Relaxed structures: SrHf0.5Ti0.5O3/BiScO3 on SrHf0.5Ti0.5O3(001)

Each layer is strained to the substrate's lattice, and an alloy is one ordered cell. In a superlattice, the layers' middles were held while the interfaces relaxed.

Bulk BiScO3, strained in its (001) plane, started from a⁻a⁻c⁺ tilts (BiScO3), relaxed in r2SCAN:
{"group": "Pnma", "cell": {"a": 5.652, "b": 8.1, "c": 5.652}, "sites": [["Bi", "4c", 0.0358, 0.75, 0.4915], ["O", "4c", 0.0301, 0.25, 0.1135], ["O", "8d", 0.1916, 0.0558, 0.688], ["Sc", "4a", 0, 0, 0]]}

Bulk BiScO3, strained in its (001) plane, started from a⁻a⁻c⁻ tilts (BiScO3), relaxed in r2SCAN:
{"group": "Imma", "cell": {"a": 5.652, "b": 8.163, "c": 5.652}, "sites": [["Bi", "4e", 0, 0.25, 0.531], ["O", "4e", 0, 0.25, 0.1125], ["O", "8g", 0.25, 0.0697, 0.75], ["Sc", "4a", 0, 0, 0]]}

A superlattice of the two layers (11 Bi, 6 Hf, 72 O, 11 Sc, 13 Sr and 7 Ti atoms), relaxed in r2SCAN:
120
Lattice="5.652 0 0 0 5.652 0 -0.0339 0 48.2461" pbc="T T T"
Ti 2.712 2.806 -0.003
Sc 0.029 5.628 0.012
O 3.964 1.215 0.408
O 4.474 3.934 0.398
O 0.616 0.15 2.036
Bi 5.511 2.617 1.974
O 2.279 2.983 1.974
Bi 2.839 5.42 1.957
O 3.938 1.118 3.528
O 4.577 3.91 3.566
Sc 2.826 2.815 4.024
Sc 5.646 5.651 4.032
O 1.075 1.735 4.499
O 1.784 4.575 4.461
Bi 2.772 0.192 6.063
O 3.471 2.647 6.064
Bi 0.048 3.015 6.062
O 5.006 5.478 6.067
O 1.062 1.743 7.648
O 1.764 4.569 7.648
Sc 0 0 8.1
Sc 2.826 2.826 8.1
O 3.888 1.083 8.552
O 4.59 3.909 8.552
O 0.641 0.17 10.125
Bi 5.604 2.624 10.125
O 2.185 2.996 10.125
Bi 2.874 5.45 10.125
O 3.888 1.083 11.698
O 4.59 3.909 11.698
Sc 0 0 12.15
Sc 2.826 2.826 12.15
O 1.062 1.743 12.602
O 1.764 4.569 12.602
Bi 2.778 0.202 14.175
O 3.467 2.656 14.175
Bi 0.048 3.028 14.175
O 5.011 5.482 14.175
O 1.754 4.568 15.735
O 1.046 1.754 15.758
Sc 2.839 2.837 16.199
Sc 5.635 5.646 16.179
O 3.884 1.082 16.664
O 4.592 3.912 16.663
O 0.633 0.233 18.194
Bi -0.011 2.584 18.233
O 2.198 2.944 18.201
Bi 2.848 5.482 18.258
O 3.868 1.057 19.825
O 4.653 3.821 20.039
Sc 0.042 0.021 20.231
Sc 2.754 2.831 20.254
O 1.718 4.548 20.534
O 1.035 1.762 20.633
Bi 5.535 3.131 22.085
Sr 2.785 0.186 22.315
O 3.32 2.763 22.31
O 5.269 5.465 22.268
O 1.377 1.567 24.03
O 1.605 4.342 24.065
Hf 0.002 0.042 24.301
Ti 2.83 2.867 24.306
O 4.112 1.351 24.553
O 4.31 4.118 24.575
O 2.515 2.85 26.224
O 0.325 0.038 26.337
Sr 5.631 2.777 26.279
Sr 2.857 5.599 26.285
O 4.359 4.197 28.048
O 4.2 1.304 28.055
Ti 0.004 0.007 28.277
Hf 2.825 2.831 28.278
O 1.295 1.464 28.509
O 1.456 4.36 28.502
O 5.346 5.624 30.217
Sr 2.801 0.07 30.274
O 3.118 2.801 30.323
Sr 0.012 2.895 30.266
O 1.329 1.559 32.048
O 1.549 4.314 32.047
Hf -0.013 0 32.264
Ti 2.813 2.826 32.264
O 4.077 1.338 32.481
O 4.297 4.093 32.48
O 2.517 2.858 34.209
O 0.278 0.032 34.314
Sr 5.619 2.752 34.264
Sr 2.828 5.578 34.26
O 4.15 1.267 36.043
O 4.369 4.164 36.043
Ti -0.018 0 36.26
Hf 2.808 2.826 36.26
O 1.246 1.488 36.476
O 1.465 4.385 36.476
O 5.337 5.62 38.205
Sr 2.788 0.074 38.259
O 3.099 2.794 38.31
Sr -0.004 2.9 38.255
O 1.321 1.562 40.044
O 1.538 4.315 40.047
Hf -0.022 0.003 40.27
Ti 2.803 2.829 40.255
O 4.067 1.344 40.476
O 4.283 4.097 40.478
O 2.508 2.857 42.218
O 0.266 0.041 42.317
Sr 5.606 2.759 42.263
Sr 2.818 5.59 42.258
O 4.356 4.173 44.047
O 4.14 1.281 44.054
Ti 5.616 0.021 44.3
Hf 2.796 2.845 44.259
O 1.236 1.503 44.497
O 1.46 4.395 44.492
Sr 2.782 0.122 46.232
Sr -0.03 2.955 46.233
O 5.307 5.601 46.217
O 3.134 2.777 46.343
O 1.232 1.673 47.974
O 1.699 4.427 48.01
